Relaxed structures: Fm-3m MgS(100) on P21/m HfS3(001)

4 cells of MgS(100) on 3 of HfS3(001), with [001] along [100]; the film is strained by +4.0% and −1.6% in the plane and −0.4% along its normal. The learned potential PET-MAD placed the film on the substrate, for up to three pairs of terminations. DFT then relaxed up to 6 Å on each side of the interface, with the rest of the substrate held and the rest of the film rigid, and the same atoms of each slab alone.

The interface (18 Hf, 28 Mg and 82 S atoms), relaxed in r2SCAN+rVV10:
128
Lattice="0 5.0957 0 -10.7726 0 0 0 0 56" pbc="T T F"
S -9.88 1.917 6.794
S -6.289 1.917 6.794
S -2.698 1.917 6.794
S -9.873 4.937 6.784
S -6.282 4.937 6.784
S -2.692 4.937 6.784
Hf -8.081 0.877 8.343
Hf -4.49 0.877 8.343
Hf -0.899 0.877 8.343
S -8.081 3.425 9.244
S -4.49 3.425 9.244
S -0.899 3.425 9.244
S -9.876 0.874 10.191
S -6.285 0.874 10.191
S -2.694 0.874 10.191
Hf -9.875 3.424 11.088
Hf -6.284 3.424 11.088
Hf -2.693 3.424 11.088
S -8.079 2.38 12.634
S -4.489 2.38 12.634
S -0.898 2.38 12.634
S -8.079 4.452 12.649
S -4.489 4.452 12.649
S -0.898 4.452 12.649
S -9.875 1.025 15.691
S -6.284 1.025 15.691
S -2.693 1.025 15.691
S -9.875 3.098 15.707
S -6.284 3.098 15.707
S -2.693 3.098 15.707
Hf -8.079 2.054 17.252
Hf -4.489 2.054 17.252
Hf -0.898 2.054 17.252
S -8.079 4.603 18.154
S -4.489 4.603 18.154
S -0.898 4.603 18.154
S -9.875 2.053 19.105
S -6.284 2.053 19.105
S -2.693 2.053 19.105
Hf -9.875 4.602 20.007
Hf -6.284 4.602 20.007
Hf -2.693 4.602 20.007
S -8.079 0.535 21.568
S -4.489 0.535 21.568
S -0.898 0.535 21.568
S -8.079 3.558 21.552
S -4.489 3.558 21.552
S -0.898 3.558 21.552
S -9.875 2.203 24.61
S -6.284 2.203 24.61
S -2.693 2.203 24.61
S -9.875 4.276 24.625
S -6.284 4.276 24.625
S -2.693 4.276 24.625
Hf -8.079 3.232 26.171
Hf -4.489 3.232 26.171
Hf -0.898 3.232 26.171
S -8.08 0.683 27.074
S -4.489 0.701 27.069
S -0.895 0.672 27.071
S -9.875 3.222 28.028
S -6.284 3.243 28.027
S -2.693 3.234 28.025
Hf -9.875 0.654 28.928
Hf -6.283 0.714 28.927
Hf -2.693 0.69 28.925
S -0.877 1.787 30.372
S -4.501 4.676 30.361
S -8.131 1.736 30.462
S -8.022 4.755 30.5
S -4.463 1.647 30.609
S -0.936 4.814 30.598
S -6.827 1.959 33.692
S -1.445 1.965 33.704
S -9.524 4.515 33.69
S -4.134 4.506 33.707
Mg -4.142 1.959 33.816
Mg -1.435 4.512 33.822
Mg -9.517 1.969 33.862
Mg -6.837 4.505 33.855
Mg -6.819 1.961 36.292
S -4.138 1.962 36.342
Mg -1.452 1.963 36.292
Mg -9.529 4.513 36.292
S -6.831 4.509 36.35
Mg -4.129 4.51 36.292
S -1.44 4.511 36.343
S -9.52 1.965 36.351
Mg -9.522 1.963 38.913
S -6.829 1.963 38.913
Mg -4.136 1.963 38.913
S -1.443 1.963 38.913
S -9.522 4.511 38.913
Mg -6.829 4.511 38.913
S -4.136 4.511 38.913
Mg -1.443 4.511 38.913
S -9.522 1.963 41.493
Mg -6.829 1.963 41.493
S -4.136 1.963 41.493
Mg -1.443 1.963 41.493
Mg -9.522 4.511 41.493
S -6.829 4.511 41.493
Mg -4.136 4.511 41.493
S -1.443 4.511 41.493
Mg -9.522 1.963 44.073
S -6.829 1.963 44.073
Mg -4.136 1.963 44.073
S -1.443 1.963 44.073
S -9.522 4.511 44.073
Mg -6.829 4.511 44.073
S -4.136 4.511 44.073
Mg -1.443 4.511 44.073
S -9.523 1.961 46.624
S -4.136 1.961 46.624
S -6.83 4.509 46.624
S -1.443 4.509 46.624
Mg -6.822 1.962 46.7
Mg -1.436 1.962 46.7
Mg -9.516 4.51 46.7
Mg -4.129 4.51 46.7
Mg -9.521 1.962 49.118
Mg -4.134 1.962 49.118
Mg -6.827 4.51 49.118
Mg -1.441 4.51 49.118
S -6.827 1.961 49.3
S -1.441 1.961 49.3
S -9.521 4.508 49.3
S -4.134 4.508 49.3

The strained slab of Fm-3m MgS(100) alone (28 Mg and 28 S atoms), relaxed in r2SCAN+rVV10:
56
Lattice="0 5.0957 0 -10.7726 0 0 0 0 28.8" pbc="T T F"
S -6.828 1.965 6.58
S -1.442 1.965 6.58
S -9.521 4.513 6.58
S -4.135 4.513 6.58
Mg -9.522 1.965 6.765
Mg -4.136 1.965 6.765
Mg -6.829 4.513 6.765
Mg -1.443 4.513 6.765
Mg -6.828 1.966 9.192
Mg -1.442 1.966 9.192
Mg -9.521 4.514 9.192
Mg -4.135 4.514 9.192
S -9.521 1.966 9.257
S -4.135 1.966 9.257
S -6.828 4.514 9.257
S -1.442 4.514 9.257
Mg -9.522 1.969 11.82
S -6.829 1.969 11.82
Mg -4.136 1.969 11.82
S -1.443 1.969 11.82
S -9.522 4.516 11.82
Mg -6.829 4.516 11.82
S -4.136 4.516 11.82
Mg -1.443 4.516 11.82
S -9.522 1.969 14.4
Mg -6.829 1.969 14.4
S -4.136 1.969 14.4
Mg -1.443 1.969 14.4
Mg -9.522 4.516 14.4
S -6.829 4.516 14.4
Mg -4.136 4.516 14.4
S -1.443 4.516 14.4
Mg -9.522 1.969 16.98
S -6.829 1.969 16.98
Mg -4.136 1.969 16.98
S -1.443 1.969 16.98
S -9.522 4.516 16.98
Mg -6.829 4.516 16.98
S -4.136 4.516 16.98
Mg -1.443 4.516 16.98
S -9.523 1.966 19.53
S -4.136 1.966 19.53
S -6.83 4.514 19.53
S -1.443 4.514 19.53
Mg -6.822 1.967 19.607
Mg -1.436 1.967 19.607
Mg -9.516 4.515 19.607
Mg -4.129 4.515 19.607
Mg -9.521 1.967 22.025
Mg -4.134 1.967 22.025
Mg -6.827 4.515 22.025
Mg -1.441 4.515 22.025
S -6.827 1.966 22.207
S -1.441 1.966 22.207
S -9.521 4.514 22.207
S -4.134 4.514 22.207
